Relaxed structures from a DFT study of the bcc Mo(110) / about 10 Å of melt-quenched W2C / bcc Mo(110) junction

They can include metastable forms and reference structures, such as a clean host or a free molecule. Learned potentials proposed many of the starting structures, and made any amorphous part.

One of the parted halves (Mo60), relaxed in r2SCAN with the first 24 atoms held:
60
Lattice="8.9117 0 0 -4.4559 9.4523 0 0 0 43" pbc="T T F"
Mo 2.228 0 6.5
Mo 6.684 0 6.5
Mo 0 1.575 6.5
Mo 4.456 1.575 6.5
Mo 2.228 3.151 6.5
Mo 6.684 3.151 6.5
Mo 0 4.726 6.5
Mo 4.456 4.726 6.5
Mo -2.228 6.302 6.5
Mo 2.228 6.302 6.5
Mo 0 7.877 6.5
Mo 4.456 7.877 6.5
Mo 0 0 8.728
Mo 4.456 0 8.728
Mo 2.228 1.575 8.728
Mo 6.684 1.575 8.728
Mo 0 3.151 8.728
Mo 4.456 3.151 8.728
Mo -2.228 4.726 8.728
Mo 2.228 4.726 8.728
Mo 0 6.302 8.728
Mo 4.456 6.302 8.728
Mo -2.228 7.877 8.728
Mo 2.228 7.877 8.728
Mo 0 1.576 10.958
Mo 4.456 1.576 10.958
Mo 2.229 3.15 10.958
Mo 6.683 3.15 10.958
Mo 0 4.726 10.958
Mo 4.456 4.726 10.959
Mo -2.227 6.3 10.958
Mo 2.228 6.3 10.958
Mo 0 7.878 10.958
Mo 4.456 7.877 10.958
Mo -2.228 9.451 10.958
Mo 2.228 9.451 10.958
Mo 0 0 13.199
Mo 4.456 -0.001 13.198
Mo 2.228 1.575 13.198
Mo 6.684 1.576 13.198
Mo 4.456 3.15 13.199
Mo 0 3.15 13.198
Mo -2.228 4.726 13.199
Mo 2.228 4.725 13.199
Mo 0 6.301 13.198
Mo 4.455 6.3 13.198
Mo -2.228 7.876 13.199
Mo 2.229 7.877 13.198
Mo 6.683 -0.001 15.322
Mo 0 1.573 15.323
Mo 4.456 1.574 15.323
Mo 2.224 3.15 15.323
Mo 6.685 3.15 15.323
Mo -0.001 4.726 15.324
Mo 4.456 4.725 15.323
Mo -2.229 6.302 15.322
Mo 2.227 6.301 15.323
Mo 0 7.876 15.323
Mo 4.457 7.877 15.323
Mo -2.229 9.45 15.323

One of the parted halves (C22Mo60W44), relaxed in r2SCAN with the first 24 atoms held:
126
Lattice="8.9117 0 0 -4.4559 9.4523 0 0 0 43" pbc="T T F"
Mo 3.105 0.805 34.33
Mo 7.561 0.805 34.33
Mo 0.877 2.38 34.33
Mo 5.333 2.38 34.33
Mo -1.351 3.956 34.33
Mo 3.105 3.956 34.33
Mo 0.877 5.531 34.33
Mo 5.333 5.531 34.33
Mo -1.351 7.106 34.33
Mo 3.105 7.106 34.33
Mo -3.579 8.682 34.33
Mo 0.877 8.682 34.33
Mo 0.877 0.805 36.558
Mo 5.333 0.805 36.558
Mo 3.105 2.38 36.558
Mo 7.561 2.38 36.558
Mo 0.877 3.956 36.558
Mo 5.333 3.956 36.558
Mo -1.351 5.531 36.558
Mo 3.105 5.531 36.558
Mo 0.877 7.106 36.558
Mo 5.333 7.106 36.558
Mo -1.351 8.682 36.558
Mo 3.105 8.682 36.558
C -1.707 9.449 16.873
W -0.782 7.634 17.004
C -0.638 5.621 17.217
C 5.241 2.739 17.337
W 1.576 1.641 17.388
W 6.288 4.526 17.423
C 8.634 0.456 17.577
W 3.282 3.815 17.715
C 0.89 8.269 17.737
W 4.477 0.848 17.876
W 7.164 1.925 17.851
W 0.152 3.887 17.87
W -3.293 8.426 17.925
W 4.409 6.08 18.417
W 1.263 6.209 18.435
W 2.695 8.698 18.52
C 3.073 1.971 18.863
W -1.844 6.371 19.099
C 2.961 6.956 19.608
W 0.315 0.868 19.676
W 4.803 3.133 19.665
W -1.367 3.449 19.937
C -2.583 8.685 19.86
W 1.674 3.118 19.992
W 6.314 0.985 20.624
W 3.244 0.881 20.68
W 3.167 5.133 20.668
W 0.157 5.44 20.696
W 4.636 7.714 20.765
C 0.305 9.011 20.822
W 1.704 7.566 21.114
C 8.515 0.381 21.411
W -1.327 7.692 21.383
C 0.209 3.264 21.495
W 5.832 5.274 21.497
W 4.271 2.94 22.507
W 1.134 1.472 22.59
C 2.612 0.002 22.692
C 6.091 1.591 22.732
W -1.479 3.143 22.677
W 1.554 4.204 22.84
W 4.731 0.05 22.941
W 3.103 9.303 23.014
W 3.335 6.221 23.058
C -1.618 5.098 23.214
C -1.797 6.565 23.282
C 1.748 7.847 23.326
W -3.296 8.009 23.339
W 0.261 6.493 23.359
C 2.611 2.591 23.782
W 5.491 5.113 24.278
W 5.963 1.957 24.884
W 3.01 0.844 24.971
W -0.163 0.44 25.237
W 3.378 3.908 25.247
W -1.142 4.154 25.217
W 0.972 2.708 25.287
W 4.032 7.198 25.441
W 1.037 8.485 25.36
W -1.442 7.156 25.46
W 1.193 5.558 25.557
C -2.941 8.649 25.709
C 4.385 2.252 26.141
C 6.858 0.653 26.2
C 4.711 5.476 26.273
C 2.255 7.123 26.416
Mo 7.684 2.299 27.408
Mo 5.457 3.916 27.354
Mo 5.212 0.89 27.537
Mo 0.999 0.768 27.607
Mo -1.271 5.5 27.603
Mo -1.338 8.721 27.594
Mo 3.102 8.704 27.629
Mo 2.995 2.435 27.689
Mo 0.901 3.981 27.667
Mo 3.104 5.591 27.686
Mo 5.468 7.033 27.708
Mo 0.74 7.159 27.817
Mo 7.557 0.822 29.835
Mo 5.351 2.384 29.818
Mo -1.361 3.933 29.823
Mo 5.359 5.51 29.839
Mo 3.116 0.808 29.878
Mo 0.85 2.367 29.863
Mo 3.138 3.953 29.878
Mo 0.871 5.509 29.917
Mo -1.352 7.111 29.928
Mo 3.113 7.111 29.919
Mo -3.571 8.685 29.862
Mo 0.894 8.705 29.892
Mo 0.872 0.81 32.095
Mo 5.335 0.813 32.102
Mo 3.106 2.379 32.087
Mo 7.558 2.383 32.083
Mo 0.877 3.954 32.098
Mo 5.341 3.954 32.097
Mo -1.361 5.525 32.106
Mo 3.118 5.53 32.106
Mo 0.876 7.11 32.112
Mo 5.333 7.114 32.109
Mo -1.351 8.688 32.105
Mo 3.11 8.69 32.106
